Relaxed structures from a DFT study of Cu substituting for Al at the Σ3 (111)[1-10] symmetric tilt grain boundary in CsCl-type RuAl

They can include metastable forms and reference structures, such as a clean host or a free molecule. Learned potentials proposed many of the starting structures, and made any amorphous part.

A bicrystal and its third vector (Al55CuRu56), relaxed in r2SCAN:
112
Lattice="8.4373 0 0 4.2186 7.3069 0 0 0 24.9534" pbc="T T T"
Al 4.218 1.218 0
Al 8.438 1.218 0
Al 6.328 4.871 0
Al 10.547 4.87 0
Ru 2.109 0 1.161
Ru 6.328 0 1.16
Ru 4.219 3.654 1.161
Ru 8.437 3.654 1.161
Al 2.109 2.436 1.958
Al 6.328 2.435 1.959
Al 4.218 6.089 1.959
Al 8.438 6.089 1.959
Ru 4.218 1.218 2.611
Ru 8.438 1.218 2.611
Ru 6.328 4.871 2.609
Ru 10.547 4.871 2.611
Al 2.11 0 3.753
Al 6.328 0 3.751
Al 4.219 3.653 3.752
Al 8.437 3.653 3.753
Ru 2.11 2.435 4.488
Ru 6.328 2.435 4.489
Ru 4.218 6.089 4.489
Ru 8.438 6.089 4.488
Al 4.219 1.218 5.363
Al 8.438 1.218 5.363
Al 6.328 4.871 5.36
Al 10.547 4.871 5.363
Ru 6.328 0 6.238
Ru 4.22 3.654 6.239
Ru 8.436 3.654 6.239
Ru 6.328 7.305 6.239
Al 2.11 2.435 7.12
Al 6.328 2.435 7.122
Al 4.218 6.089 7.122
Al 8.438 6.089 7.121
Ru 4.221 1.216 7.988
Ru 8.436 1.216 7.988
Ru 6.329 4.871 7.994
Ru 10.547 4.873 7.988
Al 6.329 0 8.73
Al 4.221 3.654 8.728
Al 8.436 3.654 8.728
Al 6.328 7.304 8.728
Ru 2.11 2.435 9.847
Ru 6.328 2.443 9.87
Ru 4.226 6.085 9.87
Ru 8.431 6.085 9.87
Al 4.219 1.218 10.524
Al 8.439 1.218 10.524
Al 10.547 4.87 10.524
Al 6.329 4.871 10.553
Ru 2.11 0.028 11.32
Ru 6.329 -0.001 11.325
Ru 4.195 3.639 11.32
Ru 8.463 3.639 11.32
Cu 2.109 2.435 12.477
Al 6.328 2.465 12.477
Al 4.245 6.074 12.477
Al 8.411 6.074 12.476
Ru 2.109 0.028 13.633
Ru 6.327 -0.001 13.628
Ru 4.193 3.639 13.633
Ru 8.461 3.639 13.633
Al 4.217 1.218 14.429
Al 8.437 1.218 14.429
Al 6.327 4.871 14.4
Al 10.546 4.87 14.429
Ru 2.108 2.435 15.107
Ru 6.327 2.443 15.084
Ru 4.225 6.085 15.084
Ru 8.43 6.085 15.083
Al 6.327 0 16.224
Al 4.22 3.654 16.225
Al 8.435 3.654 16.225
Al 6.328 7.304 16.225
Ru 4.22 1.217 16.965
Ru 8.435 1.216 16.965
Ru 6.327 4.871 16.96
Ru 10.546 4.873 16.965
Al 2.109 2.435 17.833
Al 6.327 2.435 17.832
Al 4.218 6.089 17.832
Al 8.437 6.089 17.832
Ru 6.328 0 18.716
Ru 4.22 3.654 18.714
Ru 8.435 3.654 18.715
Ru 6.328 7.305 18.715
Al 4.218 1.218 19.591
Al 8.437 1.218 19.591
Al 6.327 4.871 19.593
Al 10.546 4.871 19.591
Ru 2.109 2.435 20.465
Ru 6.328 2.435 20.465
Ru 4.218 6.089 20.465
Ru 8.438 6.089 20.465
Al 2.109 0 21.201
Al 6.328 0 21.203
Al 4.218 3.653 21.201
Al 8.437 3.653 21.201
Ru 4.218 1.218 22.343
Ru 8.438 1.218 22.343
Ru 6.328 4.871 22.344
Ru 10.546 4.871 22.343
Al 2.109 2.436 22.995
Al 6.328 2.435 22.995
Al 4.218 6.089 22.995
Al 8.438 6.089 22.995
Ru 2.109 0 23.793
Ru 6.328 0 23.793
Ru 4.219 3.654 23.793
Ru 8.437 3.654 23.793

A bicrystal and its third vector (Al27CuRu28), relaxed in r2SCAN:
56
Lattice="4.2186 0 0.0002 0 7.3069 -0.0001 0.0013 -0.0005 24.936" pbc="T T T"
Al 0 1.221 0.001
Al 2.109 4.871 0
Ru 2.111 0 1.159
Ru 0.001 3.656 1.16
Al 2.11 2.436 1.955
Al 0.001 6.092 1.957
Ru 0.001 1.22 2.612
Ru 2.111 4.872 2.611
Al 2.111 0.001 3.748
Al 0.002 3.654 3.749
Ru 2.111 2.436 4.488
Ru 0.001 6.09 4.489
Al 0.001 1.218 5.36
Al 2.111 4.872 5.356
Ru 0.002 3.657 6.236
Ru 2.111 7.306 6.235
Al 2.111 2.436 7.118
Al 0.001 6.091 7.121
Ru 0.002 1.216 7.98
Ru 2.111 4.875 7.986
Al 2.111 -0.001 8.728
Al 0.002 3.658 8.726
Ru 2.112 2.446 9.833
Ru 0.002 6.087 9.866
Al 0.002 1.228 10.528
Al 2.111 4.87 10.554
Ru 2.111 0.032 11.318
Ru 0.002 3.638 11.317
Cu 2.11 2.449 12.469
Al 0.001 6.072 12.467
Ru 2.111 0.028 13.618
Ru 0.002 3.635 13.619
Al 0.002 1.225 14.407
Al 2.112 4.865 14.381
Ru 2.111 2.441 15.105
Ru 0.002 6.084 15.069
Al 0.002 3.654 16.211
Al 2.111 7.302 16.209
Ru 2.111 4.871 16.95
Ru 0.002 1.212 16.956
Al 2.111 2.432 17.819
Al 0.002 6.087 17.815
Ru 0.001 3.653 18.701
Ru 2.111 7.302 18.701
Al 0.002 1.215 19.576
Al 2.111 4.868 19.579
Ru 2.11 2.432 20.45
Ru 0.002 6.087 20.447
Al 0.001 3.651 21.188
Al 2.111 7.304 21.188
Ru 0.002 1.217 22.325
Ru 2.111 4.87 22.325
Al 2.112 2.434 22.983
Al 0.002 6.089 22.979
Ru 0.003 3.654 23.778
Ru 2.111 7.305 23.777

A bicrystal and its third vector (Al13CuRu14), relaxed in r2SCAN:
28
Lattice="4.2186 0 0.0002 2.1093 3.6535 0.0002 0.0015 0.0006 24.9296" pbc="T T T"
Al 4.218 1.219 0.001
Ru 2.109 0.002 1.161
Al 2.109 2.438 1.958
Ru 4.218 1.22 2.614
Al 2.109 0.002 3.75
Ru 2.109 2.438 4.492
Al 4.218 1.22 5.361
Ru 2.109 0.002 6.237
Al 2.109 2.438 7.121
Ru 4.218 1.22 7.983
Al 2.108 0.002 8.73
Ru 2.108 2.438 9.83
Al 4.218 1.221 10.571
Ru 2.109 0.003 11.319
Cu 2.109 2.438 12.466
Ru 2.109 0.002 13.613
Al 4.219 1.22 14.36
Ru 2.11 2.438 15.101
Al 2.11 0.002 16.202
Ru 4.219 1.22 16.949
Al 2.11 2.438 17.811
Ru 2.11 0.002 18.695
Al 4.219 1.22 19.571
Ru 2.11 2.438 20.44
Al 2.11 0.002 21.182
Ru 4.22 1.219 22.318
Al 2.111 2.437 22.974
Ru 2.111 0.002 23.771
